Relaxed structures: Cmc21 Mg2PN3(100) on Fm-3m CaO(100)

3 cells of Mg2PN3(100) on 7 of CaO(100), with [011] along [01-3]; the film is strained by +3.5% and −2.0% in the plane and −0.4% along its normal. The learned potential PET-MAD placed the film on the substrate, for up to three pairs of terminations. DFT then relaxed up to 6 Å on each side of the interface, with the rest of the substrate held and the rest of the film rigid, and the same atoms of each slab alone.

The interface (56 Ca, 48 Mg, 72 N, 56 O and 24 P atoms), relaxed in r2SCAN+rVV10:
256
Lattice="3.3892 6.7783 0 -10.1675 3.3892 0 0 0 50.4" pbc="T T F"
Ca -1.694 1.692 6.952
O -6.779 3.386 6.983
O -3.39 3.386 6.983
O -0.001 3.386 6.983
Ca -8.472 5.081 6.952
Ca -5.083 5.081 6.952
Ca -1.694 5.081 6.952
Ca 1.696 5.081 6.952
O -6.779 6.775 6.983
O -3.39 6.775 6.983
O -0.001 6.775 6.983
O 3.389 6.775 6.983
Ca -5.083 8.47 6.952
Ca -1.694 8.47 6.952
O -5.085 1.694 9.328
O -1.695 1.694 9.328
Ca -6.778 3.388 9.318
Ca -3.389 3.388 9.318
Ca 0.001 3.388 9.318
O -8.474 5.084 9.328
O -5.085 5.084 9.328
O -1.695 5.084 9.328
O 1.694 5.084 9.328
Ca -6.778 6.777 9.318
Ca -3.389 6.777 9.318
Ca 0.001 6.777 9.318
Ca 3.39 6.777 9.318
O -5.085 8.473 9.328
O 0 0 11.709
Ca -5.084 1.695 11.709
Ca -1.695 1.695 11.709
O -6.778 3.389 11.709
O -3.389 3.389 11.709
O 0 3.389 11.709
Ca -8.473 5.084 11.709
Ca -5.084 5.084 11.709
Ca -1.695 5.084 11.709
Ca 1.695 5.084 11.709
O -6.778 6.778 11.709
O -3.389 6.778 11.709
O 0 6.778 11.709
Ca -5.084 8.473 11.709
Ca 0 0 14.106
O -5.084 1.695 14.106
O -1.695 1.695 14.106
Ca -6.778 3.389 14.106
Ca -3.389 3.389 14.106
Ca 0 3.389 14.106
O -8.473 5.084 14.106
O -5.084 5.084 14.106
O -1.695 5.084 14.106
O 1.695 5.084 14.106
Ca -6.778 6.778 14.106
Ca -3.389 6.778 14.106
Ca 0 6.778 14.106
O -5.084 8.473 14.106
O 0 0 16.502
Ca -5.084 1.695 16.502
Ca -1.695 1.695 16.502
O -6.778 3.389 16.502
O -3.389 3.389 16.502
O 0 3.389 16.502
Ca -8.473 5.084 16.502
Ca -5.084 5.084 16.502
Ca -1.695 5.084 16.502
Ca 1.695 5.084 16.502
O -6.778 6.778 16.502
O -3.389 6.778 16.502
O 0 6.778 16.502
Ca -5.084 8.473 16.502
Ca 0 0 18.899
O -5.084 1.695 18.899
O -1.695 1.695 18.899
Ca -6.778 3.389 18.899
Ca -3.389 3.389 18.899
Ca 0 3.389 18.899
O -8.473 5.084 18.899
O -5.084 5.084 18.899
O -1.695 5.084 18.899
O 1.695 5.084 18.899
Ca -6.778 6.778 18.899
Ca -3.389 6.778 18.899
Ca 0 6.778 18.899
O -5.084 8.473 18.899
O -3.409 3.366 21.246
Ca -8.467 5.053 21.235
O -6.779 10.147 21.234
Ca -1.685 1.661 21.253
O -6.725 3.394 21.338
O 0.043 3.4 21.267
Ca -5.026 5.119 21.315
Ca -1.709 5.088 21.28
Ca 1.679 5.132 21.303
O -6.803 6.758 21.318
O -3.411 6.835 21.331
O -0.048 6.793 21.299
Ca -1.702 8.474 21.273
Ca -5.147 8.47 21.355
O -1.579 1.722 23.499
O -8.41 4.965 23.508
O -1.69 4.96 23.523
Ca -3.204 3.251 23.588
Ca 0.051 3.362 23.56
Ca -6.604 3.573 23.638
Ca -0.011 0.08 23.709
O 1.58 5.248 23.722
Ca -7.042 6.733 23.716
O -5.408 8.308 23.738
O -5.129 1.762 23.837
O -4.78 5.065 23.799
Ca -0.182 6.713 23.753
Ca -3.496 6.938 23.764
Mg -5.261 2.129 25.888
Mg -4.008 4.769 25.861
Mg 1.443 5.611 25.904
Mg -5.998 8.04 25.896
N -3.061 2.886 26.142
N -8.046 7.102 26.085
N -3.905 8.261 26.142
N -6.523 10.026 26.142
N -5.871 4.14 26.237
N -0.622 5.605 26.159
Mg -7.871 3.548 26.292
Mg -1.179 3.658 26.268
N 1.434 7.36 27.335
P -0.297 0.671 27.431
N 0.049 2.365 27.367
N -3.023 6.042 27.359
P -2.983 1.898 27.458
P -1.319 6.23 27.458
P -8.519 6.405 27.451
N -5.549 6.658 27.505
P -4.016 7.388 27.499
N -1.097 7.909 27.537
P -6.033 5.012 27.605
N -7.681 5.009 27.794
N -2.692 2.716 28.831
N 1.693 3.946 28.805
N -6.659 10.104 28.842
N -5.383 4.338 28.909
N -0.953 5.517 28.871
N -3.917 8.302 28.855
Mg 1.167 5.948 29.028
Mg -6.403 7.946 29.034
Mg -5.287 2.28 29.087
Mg -0.63 3.45 29.104
Mg -3.298 4.712 29.055
Mg -7.975 3.519 29.191
Mg -2.796 1.918 30.748
Mg -8.432 6.44 30.732
Mg -0.201 0.627 30.772
Mg -5.796 5.126 30.757
Mg -1.293 6.264 30.76
Mg -3.937 7.527 30.78
N -0.363 2.702 30.979
N -7.854 4.424 30.985
N -3.335 5.554 30.985
N 1.183 6.683 30.985
N -6.011 7.221 30.979
N -1.492 8.351 30.979
P -5.374 2.299 32.337
N -2.53 3.321 32.338
P -0.855 3.428 32.337
P -8.019 3.548 32.338
N -5.046 3.969 32.337
N 1.988 4.45 32.338
P -3.5 4.678 32.338
N -0.527 5.099 32.337
P 1.019 5.808 32.338
P -6.503 7.947 32.337
N -3.66 8.969 32.338
N -6.176 9.618 32.337
N -0.364 2.703 33.697
N -7.853 4.424 33.692
N -3.335 5.553 33.692
N 1.184 6.683 33.692
N -6.013 7.221 33.697
N -1.494 8.351 33.697
Mg -0.17 0.619 33.918
Mg -2.806 1.902 33.914
Mg -5.818 5.138 33.918
Mg -1.3 6.267 33.918
Mg -8.455 6.421 33.914
Mg -3.936 7.551 33.914
Mg -5.253 2.314 35.588
Mg -0.734 3.444 35.588
Mg -7.889 3.597 35.592
Mg -3.37 4.726 35.592
Mg 1.149 5.856 35.592
Mg -6.383 7.963 35.588
N -2.771 2.729 35.814
N 1.748 3.859 35.814
N -5.446 4.397 35.809
N -0.928 5.527 35.809
N -3.9 8.378 35.814
N -6.576 10.045 35.809
P -0.29 0.604 37.167
P -2.935 1.854 37.168
N 0.037 2.275 37.167
N -7.614 5.015 37.168
P -5.939 5.123 37.167
N -3.095 6.145 37.168
P -1.42 6.253 37.167
P -8.584 6.372 37.168
N -5.611 6.794 37.167
N 1.423 7.275 37.168
P -4.065 7.502 37.168
N -1.092 7.923 37.167
N -2.77 2.729 38.522
N 1.749 3.859 38.522
N -5.448 4.397 38.527
N -0.929 5.527 38.527
N -3.899 8.378 38.522
N -6.577 10.046 38.527
Mg -5.253 2.313 38.748
Mg -0.735 3.443 38.748
Mg -7.89 3.597 38.744
Mg -3.371 4.727 38.744
Mg 1.148 5.856 38.744
Mg -6.383 7.962 38.748
Mg -0.164 0.617 40.412
Mg -2.803 1.912 40.418
Mg -5.813 5.136 40.412
Mg -1.294 6.266 40.412
Mg -8.452 6.431 40.418
Mg -3.933 7.561 40.418
N -0.372 2.7 40.642
N -7.862 4.43 40.635
N -3.343 5.56 40.635
N 1.176 6.69 40.635
N -6.021 7.219 40.642
N -1.502 8.349 40.642
P -5.372 2.286 42.026
N -2.535 3.337 42
P -0.853 3.415 42.026
P -8.019 3.578 42.021
N -5.042 3.968 42.003
N 1.984 4.466 42
P -3.5 4.707 42.021
N -0.523 5.098 42.003
P 1.019 5.837 42.021
P -6.501 7.934 42.026
N -3.665 8.985 42
N -6.172 9.617 42.003
N -0.393 2.68 43.389
N -7.88 4.463 43.369
N -3.361 5.593 43.369
N 1.158 6.723 43.369
N -6.042 7.199 43.389
N -1.523 8.329 43.389
Mg -0.204 0.637 43.486
Mg -2.856 1.889 43.474
Mg -5.852 5.156 43.486
Mg -1.334 6.285 43.486
Mg -8.504 6.407 43.474
Mg -3.985 7.537 43.474

The strained slab of Cmc21 Mg2PN3(100) alone (48 Mg, 72 N and 24 P atoms), relaxed in r2SCAN+rVV10:
144
Lattice="3.3892 6.7783 0 -10.1675 3.3892 0 0 0 30.72" pbc="T T F"
Mg -5.302 2.339 6.63
Mg -0.784 3.468 6.63
Mg -7.95 3.585 6.64
Mg -3.432 4.715 6.64
Mg 1.087 5.845 6.64
Mg -6.432 7.988 6.63
N -2.807 2.769 6.734
N 1.713 3.899 6.734
N -5.492 4.388 6.71
N -0.972 5.517 6.71
N -3.936 8.418 6.734
N -6.62 10.036 6.71
P -0.302 0.603 8.078
P -2.946 1.882 8.087
N 0.031 2.282 8.106
N -7.631 5.034 8.107
P -5.951 5.122 8.078
N -3.112 6.163 8.107
P -1.432 6.252 8.078
P -8.594 6.402 8.087
N -5.618 6.801 8.106
N 1.407 7.293 8.106
P -4.075 7.531 8.087
N -1.1 7.931 8.106
N -2.79 2.742 9.465
N 1.729 3.872 9.465
N -5.47 4.405 9.459
N -0.951 5.534 9.458
N -3.92 8.39 9.465
N -6.6 10.053 9.458
Mg -5.259 2.319 9.699
Mg -0.739 3.448 9.699
Mg -7.897 3.615 9.695
Mg -3.378 4.745 9.695
Mg 1.141 5.875 9.695
Mg -6.388 7.967 9.699
Mg -0.18 0.626 11.361
Mg -2.813 1.914 11.369
Mg -5.829 5.145 11.361
Mg -1.31 6.275 11.361
Mg -8.462 6.433 11.369
Mg -3.943 7.563 11.369
N -0.377 2.711 11.588
N -7.869 4.433 11.593
N -3.35 5.563 11.593
N 1.169 6.692 11.593
N -6.026 7.23 11.588
N -1.507 8.36 11.588
P -5.388 2.308 12.946
N -2.545 3.33 12.946
P -0.869 3.437 12.946
P -8.033 3.557 12.947
N -5.061 3.978 12.945
N 1.974 4.459 12.946
P -3.514 4.687 12.947
N -0.542 5.108 12.945
P 1.005 5.817 12.947
P -6.518 7.956 12.946
N -3.675 8.978 12.946
N -6.19 9.627 12.945
N -0.378 2.711 14.305
N -7.868 4.433 14.301
N -3.349 5.562 14.301
N 1.17 6.692 14.301
N -6.027 7.23 14.305
N -1.508 8.36 14.305
Mg -0.184 0.627 14.526
Mg -2.82 1.911 14.522
Mg -5.833 5.146 14.526
Mg -1.314 6.276 14.526
Mg -8.469 6.43 14.522
Mg -3.95 7.56 14.522
Mg -5.267 2.323 16.196
Mg -0.749 3.453 16.196
Mg -7.903 3.606 16.201
Mg -3.384 4.735 16.201
Mg 1.135 5.865 16.201
Mg -6.397 7.971 16.196
N -2.785 2.738 16.423
N 1.734 3.868 16.423
N -5.461 4.406 16.418
N -0.942 5.535 16.418
N -3.915 8.387 16.423
N -6.59 10.054 16.418
P -0.304 0.613 17.776
P -2.949 1.863 17.776
N 0.023 2.284 17.775
N -7.629 5.024 17.776
P -5.953 5.132 17.776
N -3.11 6.154 17.776
P -1.434 6.261 17.776
P -8.598 6.381 17.776
N -5.625 6.803 17.775
N 1.409 7.284 17.776
P -4.079 7.511 17.776
N -1.107 7.932 17.775
N -2.784 2.738 19.131
N 1.735 3.868 19.131
N -5.462 4.406 19.135
N -0.943 5.536 19.135
N -3.914 8.387 19.131
N -6.592 10.055 19.135
Mg -5.268 2.322 19.356
Mg -0.749 3.452 19.356
Mg -7.904 3.606 19.352
Mg -3.385 4.736 19.352
Mg 1.134 5.865 19.352
Mg -6.397 7.971 19.356
Mg -0.178 0.626 21.02
Mg -2.817 1.921 21.027
Mg -5.827 5.145 21.02
Mg -1.308 6.275 21.02
Mg -8.466 6.44 21.027
Mg -3.947 7.57 21.027
N -7.876 4.439 21.244
N -3.357 5.569 21.244
N 1.162 6.699 21.244
N -0.386 2.709 21.25
N -6.035 7.228 21.25
N -1.516 8.358 21.25
P -5.386 2.295 22.634
N -2.549 3.346 22.609
P -0.867 3.424 22.634
P -8.033 3.587 22.63
N -5.056 3.977 22.612
N 1.97 4.475 22.609
P -3.514 4.716 22.63
N -0.537 5.107 22.612
P 1.004 5.846 22.63
P -6.516 7.943 22.634
N -3.679 8.994 22.609
N -6.186 9.626 22.612
N -0.407 2.689 23.998
N -7.894 4.472 23.978
N -3.375 5.602 23.978
N 1.144 6.732 23.978
N -6.056 7.208 23.998
N -1.537 8.338 23.998
Mg -0.218 0.646 24.095
Mg -2.87 1.897 24.083
Mg -5.867 5.165 24.095
Mg -1.348 6.294 24.095
Mg -8.519 6.416 24.083
Mg -4 7.546 24.083
